Relaxed crystal structures

ScPd (Fm-3m), relaxed in r2SCAN:
{"group": "Fm-3m", "cell": {"a": 5.412}, "sites": [["Sc", "4a", 0, 0, 0], ["Pd", "4b", 0.5, 0.5, 0.5]]}

ScTl (P4/mmm), relaxed in r2SCAN:
{"group": "P4/mmm", "cell": {"a": 3.266, "c": 4.298}, "sites": [["Sc", "1a", 0, 0, 0], ["Tl", "1d", 0.5, 0.5, 0.5]]}
